Relaxed surfaces of AuSe2 (P21/m)

Miller indices refer to the conventional cell with roughly a = 4.5 Å, b = 7.9 Å, c = 8.3 Å, beta = 93.3°. A slab's termination, or an adsorbate's site, needn't be the most stable one. Unless it was free, the lattice is the bulk crystal's, which may come from another functional.

A (111) slab (32 Au and 64 Se atoms), relaxed in r2SCAN+rVV10:
96
Lattice="9.3819 0 0 -4.1323 17.2409 0 0 0 27.9239" pbc="T T F"
Se -0.746 15.537 6.808
Se -0.393 13.263 6.993
Se 1.605 5.404 7.202
Se 4.029 1.302 7.388
Se 1.269 7.687 7.625
Au 5.616 2.946 8.037
Au 1.129 16.473 8.151
Se 2.647 10.588 8.34
Se 2.264 14.291 8.449
Se 4.412 5.998 8.671
Au 3.422 8.289 8.706
Se 5.474 12.837 8.667
Se 7.505 4.232 8.801
Au 2.461 1.485 9.213
Se -0.946 12.872 9.248
Se 1.383 4.344 9.288
Au 4.451 15.073 9.353
Au 6.669 6.555 9.537
Au 0.551 10.361 9.468
Se 3.138 17.198 9.558
Se 5.545 8.802 9.919
Se -2.709 15.738 10.345
Se -0.472 7.117 10.485
Au 1.193 13.452 10.542
Se 4.945 11.61 10.582
Au 3.376 4.935 10.669
Se 7.11 3.044 10.813
Se 0.961 1.074 11.111
Se -1.143 9.729 11.19
Au -0.066 3.443 11.827
Au -2.275 12.046 11.766
Se 0.046 16.417 11.929
Se 3.135 14.332 11.989
Se 5.284 5.707 12.144
Se 2.15 7.88 12.118
Au 3.206 1.467 12.239
Au 1.087 10.152 12.354
Se -2.984 14.54 12.43
Se 2.277 3.77 12.587
Se -0.782 5.966 12.569
Se 0.084 12.447 12.555
Au 2.37 16.799 12.712
Au 4.482 8.248 12.826
Se 5.43 1.85 13.316
Se 3.322 10.642 13.36
Se 8.692 0.093 13.768
Se 6.674 8.713 13.887
Au -0.99 15.195 13.867
Se 2.877 13.115 14.037
Au 1.158 6.634 14.057
Se 4.991 4.495 14.155
Se 8.252 2.738 14.608
Se 6.228 11.186 14.564
Au 5.068 13.581 15.098
Au 7.18 5.03 15.212
Se 2.024 0.818 15.337
Se 0.085 9.381 15.369
Se 0.95 15.862 15.355
Se 3.152 7.289 15.494
Au -0.919 11.676 15.57
Au 1.095 3.121 15.685
Se -1.982 13.949 15.806
Se 4.267 16.121 15.78
Se 6.415 7.497 15.935
Se 0.122 5.412 15.995
Au 4.367 1.144 16.097
Au 2.443 9.782 16.158
Se 1.311 12.1 16.733
Se 3.339 3.514 16.813
Se 6.573 1.543 17.111
Se 4.606 10.218 17.342
Au -3.208 16.893 17.255
Au -1.024 8.377 17.382
Se 0.64 14.711 17.439
Se 2.877 6.091 17.579
Se 4.005 13.027 18.005
Se 6.412 4.63 18.366
Au 2.881 15.274 18.387
Au -0.382 11.468 18.456
Se 2.918 0.243 18.636
Au 5.1 6.755 18.571
Au 1.84 3.103 18.711
Se 1.114 8.957 18.676
Se 6.178 0.355 19.123
Au 6.129 13.54 19.218
Se 4.076 8.991 19.257
Se 5.139 15.831 19.253
Se 7.286 7.538 19.475
Se -2.479 11.24 19.584
Au -0.961 5.356 19.773
Au 8.066 1.642 19.887
Se -1.1 14.142 20.298
Se 0.272 3.286 20.536
Se -1.437 16.425 20.722
Se 0.562 8.565 20.931
Se 0.915 6.292 21.116

A (12-1) slab (16 Au and 32 Se atoms), relaxed in r2SCAN+rVV10 with the first 22 atoms held:
48
Lattice="9.1917 0 0 3.8335 10.9266 0 0 0 25.5616" pbc="T T F"
Au 9.398 10.103 10.639
Se 6.164 2.075 10.744
Se 8.081 7.475 10.807
Se 4.121 5.153 11.156
Au 3.834 2.679 11.415
Au 5.75 8.142 11.415
Se 3.546 0.204 11.674
Se 3.42 8.809 12.023
Se 1.503 3.283 12.086
Au 11.295 6.182 12.191
Se 0.499 1.098 12.573
Se 9.085 6.974 12.988
Au 7.481 1.89 13.371
Se 8.081 4.789 13.476
Se 9.998 10.189 13.538
Se 6.038 7.867 13.888
Au 5.75 5.393 14.147
Au 7.667 10.856 14.147
Se 5.462 2.918 14.406
Se 1.503 0.597 14.755
Se 3.42 5.997 14.818
Au 4.02 8.896 14.923
Se 9.548 6.475 7.032
Se 6.327 4.902 7.906
Au 7.368 7.269 8.016
Se 8.057 9.678 8.005
Se 2.348 2.133 8.193
Au 3.928 5.17 8.568
Au 5.824 10.636 8.618
Se 10.603 5.507 8.871
Se 8.906 0.606 9.024
Se 5.263 8.221 8.955
Au 9.517 3.149 9.201
Se 11.617 9.394 9.897
Se 7.309 4.134 10.075
Se 2.274 3.937 15.487
Se 10.992 9.604 15.665
Au 9.258 4.923 16.361
Se 9.869 7.465 16.538
Se 8.154 10.777 16.607
Se 8.172 2.565 16.691
Au 7.593 8.363 16.944
Au 5.656 2.902 16.993
Se 7.236 5.939 17.369
Au 2.216 0.803 17.545
Se 5.361 9.32 17.557
Se 3.257 3.17 17.655
Se 9.227 1.597 18.529

A (10-1) slab (12 Au and 24 Se atoms), relaxed in r2SCAN+rVV10:
36
Lattice="7.7511 0 0 0 9.1917 0 0 0 25.042" pbc="T T F"
Se 5.813 1.901 7.003
Se 0.041 4.231 7.636
Se 3.834 4.231 7.636
Se 5.813 7.733 8.225
Au 3.888 1.949 8.567
Au 7.739 1.949 8.567
Au 1.938 7.58 8.727
Se 1.938 5.133 8.8
Se 3.996 8.814 9.438
Se 7.63 8.814 9.438
Au 5.813 5.565 9.455
Se 1.938 2.184 10.135
Se 5.813 3.566 10.952
Au 1.938 0.196 11.618
Se 0.042 6.153 11.609
Se 3.834 6.153 11.609
Se 5.813 0.489 12.298
Au 0 3.834 12.521
Au 3.876 3.834 12.521
Se 1.938 7.178 12.744
Se 3.917 1.514 13.433
Se 7.709 1.514 13.433
Au 5.813 7.471 13.424
Se 1.938 4.101 14.09
Se 5.813 5.483 14.907
Au 1.938 2.102 15.588
Se 0.121 8.045 15.604
Se 3.755 8.045 15.604
Se 5.813 2.535 16.242
Au 5.813 0.087 16.315
Au 0.012 5.718 16.475
Au 3.863 5.718 16.475
Se 1.938 9.126 16.817
Se 3.917 3.436 17.406
Se 7.71 3.436 17.406
Se 1.938 5.766 18.039

A (101) slab (12 Au and 24 Se atoms), relaxed in r2SCAN+rVV10:
36
Lattice="7.7511 0 0 0 9.3819 0 0 0 27.5746" pbc="T T F"
Se 5.813 3.457 7.201
Se 3.955 3.296 8.606
Se 7.672 3.296 8.606
Se 5.813 6.555 8.741
Au 5.813 8.776 9.773
Au 3.893 5.43 9.888
Au 7.734 5.43 9.888
Se 5.813 1.636 10.765
Se 1.938 4.391 10.965
Au 1.938 1.938 11.196
Se 0.081 7.437 11.381
Se 3.795 7.437 11.381
Se 3.997 1.1 12.376
Se 7.63 1.1 12.376
Se 5.813 4.295 12.62
Se 1.938 6.996 12.867
Au 5.813 6.649 13.407
Au 0 3.183 13.787
Au 3.876 3.183 13.787
Au 1.938 9.1 14.168
Se 5.813 8.753 14.708
Se 1.938 2.071 14.955
Se 0.121 5.267 15.199
Se 3.754 5.267 15.199
Se 3.956 8.312 16.194
Se 7.67 8.312 16.194
Au 5.813 4.429 16.378
Se 5.813 1.976 16.609
Se 1.938 4.731 16.809
Au 0.017 0.937 17.686
Au 3.858 0.937 17.686
Au 1.938 6.973 17.802
Se 1.938 9.194 18.834
Se 0.079 3.07 18.969
Se 3.796 3.07 18.969
Se 1.938 2.91 20.373

A (122) slab (20 Au and 40 Se atoms), relaxed in r2SCAN+rVV10 with the first 24 atoms held:
60
Lattice="11.3063 0 0 5.1576 10.3675 0 0 0 25.9223" pbc="T T F"
Se 11.946 3.253 10.894
Se 10.408 1.344 10.999
Se 12.926 6.491 11.052
Se 9.475 7.866 11.196
Au 14.542 8.943 11.255
Au 5.914 0.456 11.791
Au 8.493 5.64 11.791
Au 2.444 2.337 12.326
Se 7.511 3.415 12.386
Se 4.06 4.789 12.529
Se 6.578 9.937 12.583
Se 5.04 8.028 12.688
Se 11.868 6.861 13.235
Se 10.33 4.952 13.339
Se 12.848 10.099 13.393
Se 4.24 1.106 13.536
Au 9.307 2.184 13.596
Au 5.836 4.064 14.131
Au 8.415 9.248 14.131
Au 13.672 5.945 14.667
Se 7.433 7.023 14.727
Se 12.648 3.177 14.924
Se 15.288 8.397 14.87
Se 11.111 1.268 15.028
Se 7.07 9.247 7.022
Se 7.221 2.761 7.537
Se 9.435 7.017 7.655
Se 13.116 6.854 7.755
Se 5.237 1.393 7.947
Se 10.399 3.564 8.007
Au 7.894 5.085 8.24
Au 15.049 8.262 8.501
Se 12.594 2.882 8.652
Se 5.623 9.783 8.765
Au 3.38 5.445 9.022
Au 8.14 8.585 9.107
Au 8.874 1.923 9.18
Au 11.192 7.036 9.432
Se 12.774 10.245 10.016
Se 4.28 1.352 10.095
Se 5.103 4.36 10.334
Se 6.613 6.262 10.267
Se 6.656 0.083 15.617
Se 7.646 3.348 15.721
Se 4.207 4.782 15.843
Se 10.121 8.722 15.872
Au 9.14 5.849 16.076
Au 5.756 7.572 16.441
Au 3.172 2.678 16.629
Au 13.529 9.251 16.914
Se 10.064 1.565 17.117
Se 12.594 6.39 17.155
Se 10.908 4.878 17.473
Au 8.141 9.322 17.796
Se 6.717 3.66 17.907
Se 5.162 1.965 18.019
Se 7.7 6.925 17.96
Au 5.519 10.191 18.08
Se 15.358 8.195 18.204
Se 2.319 1.236 18.435

A (120) slab (16 Au and 32 Se atoms), relaxed in r2SCAN+rVV10 with the first 24 atoms held:
48
Lattice="8.2312 0 0 -0.2146 11.5775 0 0 0 23.7084" pbc="T T F"
Se 7.648 3.021 9.989
Se 2.703 3.248 10.193
Au 5.182 3.278 10.22
Se 5.535 6.2 10.185
Se 5.642 0.352 10.251
Au 8.124 0.599 10.415
Au 8.017 6.388 10.415
Se 2.374 0.847 10.578
Se 2.267 6.576 10.644
Au 2.62 9.499 10.61
Se 5.099 9.529 10.636
Se 0.154 9.755 10.841
Se 7.541 6.215 12.868
Se 5.535 3.546 13.13
Se 2.596 6.442 13.072
Au 5.075 6.472 13.099
Se 5.428 9.394 13.064
Au 8.017 3.794 13.294
Au 7.909 9.582 13.294
Au 2.727 1.115 13.488
Se 5.206 1.145 13.515
Se 2.267 4.041 13.457
Se 2.16 9.77 13.523
Se 0.261 1.372 13.72
Se 2.19 11.528 6.021
Se 7.027 11.386 6.229
Au 4.607 11.547 6.39
Se 5.284 8.775 7.321
Au 7.727 9.201 7.374
Se 1.94 9.585 7.393
Se 1.862 1.761 7.46
Au 7.607 1.805 7.715
Se 5.216 2.542 7.76
Se 5.08 6.415 7.773
Au 2.643 6.674 7.882
Se 0.191 6.812 7.953
Se 7.504 9.159 15.756
Au 5.052 9.296 15.826
Se 2.694 1.851 15.949
Se 2.614 9.555 15.935
Au 0.303 2.588 15.994
Se 6.047 2.632 16.248
Se 5.754 6.385 16.315
Au -0.033 6.769 16.335
Se 2.411 7.196 16.387
Au 3.088 4.424 17.319
Se 0.668 4.585 17.479
Se 5.505 4.442 17.687
